Relaxed structures from a DFT study of Ti on Pt's site at the 1/2⟨110⟩ 60° dislocation in Pt (Fm-3m)

They can include metastable forms and reference structures, such as a clean host or a free molecule. Learned potentials proposed many of the starting structures, and made any amorphous part.

The defect in the dipole's cell (Pt629Ti), relaxed in PBEsol with the first 432 atoms held:
630
Lattice="42.2779 0 -0.6929 1.1936 27.1104 0.6847 0 0 8.3149" pbc="T T T"
Pt 24.826 0.915 -0.37
Pt 29.762 0.766 -0.285
Pt 19.886 1.14 -0.294
Pt 26.504 3.087 -0.287
Pt 14.929 1.365 -0.198
Pt 28.166 5.28 -0.194
Pt 23.306 5.441 -0.23
Pt 25.012 7.633 -0.173
Pt 31.406 2.979 -0.138
Pt 41.211 3.319 -0.053
Pt 34.724 0.798 -0.013
Pt 39.685 1.034 0.012
Pt 36.293 3.096 -0.031
Pt 23.578 12.271 -0.046
Pt 20.491 14.74 0.061
Pt 22.11 16.962 0.119
Pt 6.497 8.136 0.16
Pt 23.827 19.183 0.162
Pt 19.104 19.406 0.208
Pt 25.807 21.382 0.175
Pt 20.867 21.591 0.25
Pt 27.601 23.53 0.167
Pt 29.29 25.69 0.233
Pt 3.283 10.302 0.276
Pt 22.611 23.738 0.27
Pt 24.325 25.874 0.278
Pt 1.832 7.935 0.397
Pt 19.376 26.111 0.375
Pt 3.902 3.552 0.641
Pt 0.425 5.613 0.55
Pt 34.325 25.638 0.584
Pt 2.385 1.282 0.67
Pt 5.384 5.79 0.67
Pt 7.409 1.505 0.841
Pt 42.799 23.824 0.782
Pt 39.347 25.862 0.753
Pt 27.291 0.828 1.023
Pt 22.359 1.022 1.047
Pt 17.409 1.259 1.143
Pt 24.053 3.176 1.091
Pt 12.444 1.446 1.191
Pt 28.954 3.017 1.151
Pt 19.124 3.394 1.151
Pt 9.064 3.68 1.159
Pt 25.738 5.352 1.16
Pt 20.866 5.542 1.173
Pt 15.929 5.752 1.247
Pt 22.625 7.728 1.214
Pt 32.248 0.738 1.261
Pt 33.849 3.011 1.324
Pt 14.135 3.605 1.255
Pt 10.762 5.854 1.346
Pt 17.899 7.949 1.26
Pt 13.284 8.148 1.343
Pt 24.306 9.941 1.27
Pt 19.616 10.17 1.302
Pt 37.2 0.908 1.405
Pt 42.171 1.156 1.377
Pt 38.747 3.204 1.353
Pt 8.763 8.133 1.436
Pt 14.958 10.408 1.369
Pt 21.236 12.392 1.36
Pt 16.558 12.638 1.411
Pt 22.828 14.614 1.423
Pt 2.049 26.11 1.411
Pt 7.009 26.345 1.436
Pt 10.299 10.499 1.458
Pt 11.866 12.784 1.473
Pt 18.149 14.861 1.467
Pt 13.451 15.044 1.499
Pt 8.742 15.061 1.545
Pt 19.773 17.083 1.526
Pt 15.062 17.283 1.539
Pt 10.327 17.362 1.539
Pt 7.154 19.589 1.536
Pt 3.893 21.74 1.505
Pt 8.726 21.892 1.52
Pt 5.439 24.047 1.453
Pt 5.625 10.413 1.583
Pt 7.17 12.741 1.56
Pt 4.032 14.919 1.631
Pt 5.595 17.263 1.58
Pt 21.477 19.298 1.577
Pt 2.381 19.417 1.591
Pt 16.719 19.502 1.596
Pt 11.931 19.631 1.558
Pt 23.322 21.483 1.603
Pt 13.566 21.857 1.617
Pt 25.098 23.625 1.606
Pt 10.327 24.161 1.561
Pt 26.805 25.769 1.621
Pt 4.186 8.041 1.68
Pt 18.426 21.693 1.653
Pt 20.14 23.853 1.695
Pt 15.229 24.049 1.711
Pt 31.791 25.648 1.723
Pt 21.849 25.993 1.715
Pt 11.971 26.372 1.709
Pt 16.908 26.219 1.792
Pt 2.878 5.714 1.933
Pt 1.406 3.435 2.005
Pt 4.893 1.414 2.082
Pt 36.84 25.73 2.113
Pt 41.839 25.987 2.124
Pt 6.46 3.672 2.175
Pt 24.826 0.915 2.402
Pt 29.762 0.766 2.487
Pt 19.886 1.14 2.478
Pt 9.943 1.492 2.474
Pt 26.504 3.087 2.484
Pt 21.594 3.28 2.498
Pt 23.306 5.441 2.541
Pt 14.929 1.365 2.573
Pt 31.406 2.979 2.634
Pt 16.637 3.508 2.587
Pt 28.166 5.28 2.577
Pt 18.411 5.65 2.59
Pt 8.079 5.824 2.644
Pt 25.012 7.633 2.599
Pt 20.252 7.835 2.617
Pt 36.293 3.096 2.741
Pt 41.211 3.319 2.719
Pt 11.615 3.668 2.662
Pt 13.394 5.828 2.683
Pt 15.576 8.061 2.684
Pt 21.955 10.049 2.667
Pt 17.285 10.295 2.717
Pt 23.578 12.271 2.726
Pt 34.724 0.798 2.759
Pt 39.685 1.034 2.783
Pt 11.017 8.177 2.773
Pt 12.629 10.482 2.798
Pt 18.898 12.518 2.77
Pt 14.214 12.732 2.826
Pt 20.491 14.74 2.833
Pt 2.986 23.939 2.84
Pt 4.534 26.236 2.789
Pt 6.497 8.136 2.932
Pt 7.97 10.47 2.898
Pt 9.519 12.784 2.899
Pt 15.803 14.967 2.87
Pt 11.096 15.078 2.904
Pt 22.11 16.962 2.891
Pt 17.423 17.193 2.923
Pt 7.96 17.331 2.938
Pt 12.695 17.344 2.923
Pt 23.827 19.183 2.934
Pt 4.767 19.512 2.939
Pt 9.541 19.634 2.925
Pt 25.807 21.382 2.947
Pt 1.466 21.637 2.916
Pt 6.312 21.83 2.886
Pt 11.142 21.902 2.95
Pt 27.601 23.53 2.939
Pt 7.883 24.131 2.87
Pt 9.486 26.403 2.935
Pt 3.283 10.302 3.048
Pt 4.817 12.664 3.001
Pt 6.387 15.004 2.968
Pt 3.231 17.173 3.01
Pt 19.104 19.406 2.98
Pt 14.325 19.58 2.967
Pt 20.867 21.591 3.021
Pt 15.994 21.783 3.035
Pt 22.611 23.738 3.042
Pt 12.779 24.121 3.044
Pt 29.29 25.69 3.004
Pt 24.325 25.874 3.05
Pt 17.681 23.958 3.103
Pt 19.376 26.111 3.147
Pt 1.832 7.935 3.169
Pt 14.443 26.308 3.173
Pt 0.425 5.613 3.322
Pt 2.385 1.282 3.441
Pt 3.902 3.552 3.412
Pt 5.385 5.79 3.442
Pt 34.325 25.638 3.356
Pt 39.347 25.862 3.524
Pt 7.409 1.505 3.613
Pt 42.799 23.824 3.553
Pt 27.291 0.828 3.794
Pt 22.359 1.022 3.818
Pt 17.409 1.259 3.915
Pt 28.954 3.017 3.923
Pt 24.053 3.176 3.863
Pt 19.124 3.394 3.923
Pt 9.064 3.68 3.931
Pt 25.738 5.352 3.931
Pt 20.866 5.543 3.944
Pt 32.248 0.738 4.032
Pt 12.444 1.446 3.963
Pt 14.135 3.605 4.027
Pt 15.929 5.752 4.018
Pt 22.625 7.728 3.986
Pt 17.9 7.949 4.032
Pt 24.306 9.941 4.042
Pt 42.171 1.156 4.149
Pt 33.849 3.011 4.096
Pt 38.747 3.204 4.125
Pt 10.763 5.854 4.118
Pt 13.284 8.148 4.114
Pt 19.616 10.17 4.074
Pt 14.958 10.408 4.14
Pt 21.236 12.392 4.132
Pt 37.2 0.908 4.177
Pt 8.763 8.133 4.208
Pt 10.299 10.499 4.23
Pt 16.558 12.638 4.183
Pt 11.866 12.784 4.245
Pt 22.828 14.614 4.195
Pt 18.149 14.861 4.239
Pt 5.439 24.047 4.225
Pt 2.049 26.11 4.182
Pt 7.009 26.345 4.208
Pt 7.17 12.741 4.331
Pt 13.451 15.044 4.271
Pt 8.742 15.061 4.316
Pt 19.773 17.083 4.298
Pt 15.062 17.283 4.311
Pt 10.327 17.362 4.311
Pt 21.477 19.298 4.349
Pt 7.153 19.589 4.308
Pt 11.931 19.631 4.33
Pt 3.893 21.74 4.277
Pt 8.726 21.892 4.292
Pt 10.327 24.161 4.332
Pt 5.625 10.413 4.355
Pt 4.032 14.919 4.403
Pt 5.595 17.263 4.352
Pt 2.381 19.417 4.362
Pt 16.719 19.502 4.367
Pt 23.322 21.483 4.375
Pt 18.426 21.693 4.425
Pt 13.566 21.857 4.389
Pt 25.097 23.625 4.377
Pt 26.805 25.769 4.392
Pt 4.186 8.041 4.452
Pt 20.14 23.853 4.467
Pt 15.229 24.049 4.482
Pt 31.791 25.648 4.495
Pt 21.849 25.992 4.487
Pt 11.971 26.372 4.48
Pt 16.908 26.219 4.564
Pt 2.878 5.714 4.705
Pt 1.406 3.435 4.777
Pt 4.894 1.414 4.854
Pt 6.46 3.672 4.947
Pt 36.84 25.729 4.884
Pt 41.839 25.987 4.895
Pt 24.826 0.915 5.174
Pt 19.886 1.14 5.25
Pt 9.943 1.492 5.246
Pt 29.762 0.766 5.259
Pt 14.929 1.365 5.345
Pt 26.504 3.087 5.256
Pt 21.594 3.28 5.27
Pt 28.166 5.28 5.349
Pt 23.306 5.441 5.313
Pt 31.406 2.979 5.406
Pt 16.638 3.508 5.359
Pt 11.615 3.668 5.433
Pt 18.412 5.65 5.362
Pt 8.079 5.824 5.416
Pt 25.012 7.633 5.37
Pt 20.252 7.835 5.389
Pt 21.955 10.049 5.439
Pt 34.724 0.798 5.53
Pt 36.293 3.096 5.513
Pt 41.211 3.319 5.491
Pt 13.394 5.828 5.455
Pt 15.576 8.061 5.456
Pt 11.017 8.177 5.545
Pt 17.285 10.295 5.489
Pt 23.578 12.271 5.498
Pt 18.898 12.518 5.542
Pt 39.685 1.034 5.555
Pt 12.629 10.482 5.569
Pt 14.214 12.732 5.597
Pt 20.491 14.74 5.604
Pt 15.803 14.967 5.641
Pt 2.986 23.939 5.612
Pt 7.883 24.131 5.642
Pt 4.534 26.236 5.56
Pt 6.497 8.136 5.703
Pt 7.97 10.47 5.67
Pt 9.519 12.784 5.67
Pt 6.387 15.004 5.739
Pt 11.096 15.078 5.675
Pt 22.11 16.962 5.663
Pt 17.423 17.193 5.695
Pt 7.96 17.331 5.71
Pt 12.695 17.344 5.695
Pt 23.827 19.183 5.705
Pt 4.767 19.512 5.711
Pt 9.541 19.634 5.697
Pt 14.325 19.58 5.739
Pt 25.806 21.382 5.718
Pt 1.465 21.637 5.688
Pt 6.312 21.83 5.658
Pt 11.142 21.902 5.722
Pt 27.6 23.529 5.711
Pt 9.486 26.403 5.706
Pt 3.283 10.302 5.819
Pt 4.817 12.664 5.772
Pt 3.231 17.173 5.782
Pt 19.104 19.406 5.751
Pt 20.867 21.591 5.793
Pt 15.994 21.783 5.807
Pt 22.61 23.738 5.813
Pt 12.779 24.121 5.815
Pt 29.29 25.69 5.776
Pt 24.325 25.874 5.822
Pt 1.832 7.935 5.94
Pt 17.68 23.958 5.875
Pt 19.376 26.111 5.919
Pt 14.443 26.308 5.944
Pt 0.425 5.613 6.093
Pt 34.325 25.638 6.127
Pt 2.385 1.282 6.213
Pt 3.902 3.552 6.184
Pt 5.385 5.79 6.213
Pt 42.799 23.824 6.325
Pt 39.347 25.862 6.296
Pt 7.409 1.505 6.384
Pt 27.291 0.828 6.566
Pt 22.359 1.022 6.59
Pt 24.053 3.176 6.634
Pt 17.409 1.259 6.687
Pt 12.444 1.446 6.735
Pt 28.954 3.017 6.695
Pt 19.124 3.394 6.695
Pt 9.064 3.68 6.702
Pt 25.738 5.352 6.703
Pt 20.866 5.543 6.716
Pt 32.248 0.738 6.804
Pt 14.135 3.605 6.798
Pt 15.929 5.752 6.79
Pt 22.625 7.728 6.758
Pt 17.9 7.949 6.803
Pt 24.306 9.941 6.814
Pt 19.616 10.17 6.846
Pt 37.2 0.908 6.948
Pt 42.171 1.156 6.921
Pt 33.849 3.011 6.867
Pt 38.747 3.204 6.897
Pt 10.762 5.854 6.889
Pt 13.284 8.148 6.886
Pt 14.958 10.408 6.912
Pt 21.236 12.392 6.904
Pt 8.763 8.133 6.98
Pt 10.299 10.499 7.002
Pt 16.558 12.638 6.954
Pt 11.866 12.784 7.017
Pt 22.828 14.614 6.966
Pt 18.149 14.861 7.011
Pt 13.451 15.044 7.042
Pt 3.893 21.74 7.048
Pt 5.439 24.047 6.996
Pt 2.049 26.11 6.954
Pt 7.009 26.345 6.979
Pt 5.625 10.413 7.126
Pt 7.17 12.741 7.103
Pt 8.742 15.061 7.088
Pt 19.773 17.083 7.07
Pt 5.595 17.263 7.123
Pt 15.062 17.283 7.083
Pt 10.327 17.362 7.083
Pt 21.477 19.298 7.12
Pt 2.381 19.417 7.134
Pt 16.719 19.502 7.139
Pt 7.153 19.589 7.08
Pt 11.931 19.631 7.101
Pt 23.322 21.483 7.147
Pt 8.726 21.892 7.063
Pt 25.097 23.625 7.149
Pt 10.327 24.161 7.104
Pt 4.186 8.041 7.224
Pt 4.032 14.919 7.174
Pt 18.426 21.693 7.196
Pt 13.566 21.857 7.16
Pt 20.14 23.853 7.239
Pt 26.805 25.769 7.164
Pt 15.229 24.049 7.254
Pt 31.791 25.648 7.266
Pt 21.849 25.992 7.259
Pt 16.908 26.219 7.336
Pt 11.971 26.372 7.252
Pt 1.406 3.435 7.549
Pt 2.878 5.714 7.477
Pt 4.893 1.414 7.625
Pt 6.46 3.672 7.718
Pt 36.84 25.729 7.656
Pt 41.839 25.987 7.667
Pt 9.943 1.492 8.018
Pt 21.594 3.28 8.042
Pt 16.637 3.508 8.131
Pt 18.411 5.65 8.134
Pt 11.615 3.668 8.205
Pt 8.079 5.824 8.187
Pt 13.393 5.828 8.227
Pt 20.252 7.835 8.16
Pt 15.576 8.061 8.227
Pt 21.955 10.049 8.211
Pt 11.017 8.177 8.317
Pt 17.285 10.295 8.261
Pt 12.629 10.482 8.341
Pt 18.898 12.518 8.314
Pt 4.533 26.236 8.332
Pt 7.97 10.47 8.442
Pt 14.214 12.732 8.369
Pt 9.519 12.784 8.442
Pt 15.803 14.967 8.413
Pt 11.096 15.078 8.447
Pt 6.312 21.83 8.429
Pt 2.986 23.939 8.384
Pt 7.883 24.131 8.414
Pt 4.817 12.664 8.544
Pt 6.387 15.004 8.511
Pt 17.423 17.193 8.467
Pt 7.96 17.331 8.482
Pt 12.695 17.344 8.467
Pt 4.767 19.512 8.483
Pt 9.541 19.634 8.468
Pt 14.325 19.58 8.511
Pt 1.465 21.637 8.46
Pt 11.142 21.902 8.493
Pt 9.485 26.403 8.478
Pt 3.231 17.173 8.554
Pt 15.994 21.783 8.578
Pt 17.68 23.958 8.647
Pt 12.779 24.121 8.587
Pt 14.443 26.308 8.716
Pt 40.857 10.075 -0.262
Pt 42.399 12.442 -0.334
Pt 39.248 14.579 -0.256
Pt 39.348 7.725 -0.169
Pt 36.134 9.901 -0.159
Pt 37.706 12.219 -0.207
Pt 33.007 5.255 -0.098
Pt 37.837 5.404 -0.083
Pt 29.796 7.502 -0.135
Pt 34.577 7.57 -0.115
Pt 31.402 9.779 -0.117
Pt 26.67 9.854 -0.117
Pt 28.286 12.096 -0.078
Pt 33.009 12.129 -0.125
Pt 29.871 14.359 -0.055
Ti 34.551 14.413 -0.135
Pt 25.168 14.496 0.01
Pt 31.423 16.645 -0.043
Pt 32.962 18.986 -0.023
Pt 26.767 16.726 0.05
Pt 28.441 18.985 0.076
Pt 30.986 21.284 0.073
Pt 32.675 23.461 0.27
Pt 36.344 21.345 0.76
Pt 37.828 23.59 0.783
Pt 41.307 21.53 0.872
Pt 39.895 19.206 1.022
Pt 40.052 12.33 1.12
Pt 41.607 14.702 1.059
Pt 38.432 16.833 1.142
Pt 30.592 5.237 1.245
Pt 27.405 7.557 1.228
Pt 41.733 7.83 1.162
Pt 38.497 9.969 1.186
Pt 35.339 12.181 1.21
Pt 36.878 14.471 1.178
Pt 35.418 5.317 1.306
Pt 40.267 5.506 1.277
Pt 32.192 7.515 1.268
Pt 36.962 7.634 1.252
Pt 29.039 9.796 1.27
Pt 33.774 9.839 1.251
Pt 30.643 12.071 1.287
Pt 25.927 12.167 1.323
Pt 32.236 14.36 1.269
Pt 33.767 16.636 1.271
Pt 35.229 18.987 1.254
Pt 27.512 14.403 1.365
Pt 29.097 16.653 1.393
Pt 30.707 18.961 1.416
Pt 24.44 16.839 1.474
Pt 26.149 19.072 1.507
Pt 28.347 21.308 1.507
Pt 30.122 23.47 1.532
Pt 33.657 21.313 1.561
Pt 0.935 10.184 1.743
Pt 2.468 12.556 1.679
Pt 0.866 17.07 1.683
Pt 35.274 23.469 2.024
Pt 40.326 23.708 2.188
Pt 42.272 19.314 2.337
Pt 38.855 21.427 2.259
Pt 42.4 12.442 2.437
Pt 40.789 16.957 2.447
Pt 40.858 10.074 2.51
Pt 39.27 14.586 2.522
Pt 37.541 19.099 2.505
Pt 29.802 7.51 2.635
Pt 39.349 7.723 2.602
Pt 36.138 9.874 2.619
Pt 37.692 12.228 2.564
Pt 34.56 14.401 2.59
Pt 36.103 16.728 2.611
Pt 33.006 5.254 2.673
Pt 37.839 5.399 2.687
Pt 34.578 7.559 2.655
Pt 31.406 9.784 2.653
Pt 26.669 9.853 2.654
Pt 28.278 12.095 2.694
Pt 32.988 12.087 2.65
Pt 29.851 14.356 2.725
Pt 31.435 16.633 2.724
Pt 25.164 14.496 2.78
Pt 26.766 16.727 2.822
Pt 28.438 18.988 2.847
Pt 32.955 19.013 2.757
Pt 30.981 21.286 2.845
Pt 32.674 23.462 3.041
Pt 1.683 14.816 3.074
Pt 36.356 21.349 3.531
Pt 41.306 21.529 3.643
Pt 37.835 23.591 3.553
Pt 41.629 14.704 3.832
Pt 39.895 19.206 3.794
Pt 41.733 7.829 3.934
Pt 40.05 12.329 3.889
Pt 38.445 16.838 3.915
Pt 30.591 5.239 4.016
Pt 40.266 5.506 4.049
Pt 32.192 7.511 4.04
Pt 27.407 7.557 3.999
Pt 36.968 7.611 4.026
Pt 29.037 9.795 4.042
Pt 33.774 9.816 4.026
Pt 38.497 9.968 3.956
Pt 35.338 12.151 4
Pt 36.898 14.481 3.97
Pt 35.224 19.006 4.026
Pt 35.416 5.31 4.08
Pt 30.63 12.066 4.061
Pt 25.923 12.164 4.095
Pt 27.492 14.405 4.139
Pt 32.217 14.356 4.059
Pt 33.762 16.665 4.058
Pt 29.098 16.655 4.162
Pt 24.44 16.838 4.247
Pt 30.7 18.961 4.186
Pt 26.149 19.072 4.279
Pt 28.347 21.309 4.28
Pt 33.678 21.331 4.334
Pt 30.121 23.47 4.305
Pt 0.936 10.184 4.515
Pt 2.468 12.557 4.45
Pt 0.87 17.073 4.455
Pt 35.285 23.474 4.796
Pt 38.852 21.426 5.034
Pt 40.325 23.707 4.96
Pt 42.271 19.313 5.11
Pt 42.4 12.441 5.209
Pt 40.789 16.955 5.221
Pt 40.858 10.073 5.28
Pt 37.691 12.23 5.339
Pt 39.269 14.585 5.278
Pt 37.54 19.097 5.278
Pt 33.006 5.254 5.446
Pt 29.801 7.51 5.409
Pt 34.578 7.559 5.429
Pt 39.349 7.723 5.375
Pt 31.406 9.784 5.426
Pt 26.669 9.853 5.427
Pt 36.138 9.874 5.379
Pt 32.987 12.087 5.417
Pt 34.55 14.407 5.448
Pt 36.102 16.727 5.376
Pt 37.838 5.399 5.462
Pt 28.279 12.096 5.466
Pt 29.851 14.357 5.481
Pt 31.435 16.638 5.501
Pt 32.953 19.027 5.516
Pt 25.165 14.496 5.556
Pt 26.767 16.727 5.594
Pt 28.439 18.987 5.619
Pt 30.986 21.288 5.615
Pt 1.684 14.815 5.849
Pt 32.677 23.46 5.814
Pt 36.345 21.338 6.306
Pt 37.829 23.589 6.326
Pt 41.307 21.529 6.413
Pt 41.608 14.701 6.606
Pt 39.893 19.204 6.566
Pt 41.733 7.829 6.706
Pt 38.498 9.968 6.724
Pt 40.051 12.33 6.658
Pt 38.432 16.831 6.69
Pt 30.591 5.237 6.787
Pt 40.267 5.506 6.821
Pt 32.192 7.515 6.812
Pt 27.405 7.557 6.77
Pt 36.962 7.634 6.799
Pt 29.039 9.796 6.814
Pt 33.773 9.837 6.8
Pt 30.644 12.072 6.834
Pt 35.335 12.182 6.789
Pt 36.878 14.473 6.761
Pt 33.766 16.636 6.843
Pt 35.226 18.977 6.797
Pt 35.417 5.317 6.852
Pt 25.927 12.167 6.868
Pt 27.513 14.404 6.912
Pt 32.237 14.364 6.852
Pt 29.097 16.654 6.932
Pt 24.44 16.839 7.018
Pt 30.706 18.964 6.957
Pt 26.15 19.072 7.051
Pt 28.347 21.308 7.052
Pt 33.66 21.308 7.107
Pt 30.122 23.47 7.077
Pt 2.468 12.556 7.222
Pt 0.867 17.069 7.228
Pt 0.935 10.184 7.287
Pt 35.275 23.467 7.567
Pt 40.327 23.71 7.731
Pt 38.861 21.438 7.803
Pt 42.271 19.313 7.881
Pt 40.783 16.954 7.992
Pt 37.544 19.111 8.047
Pt 36.086 16.689 8.152
Pt 1.679 14.814 8.619
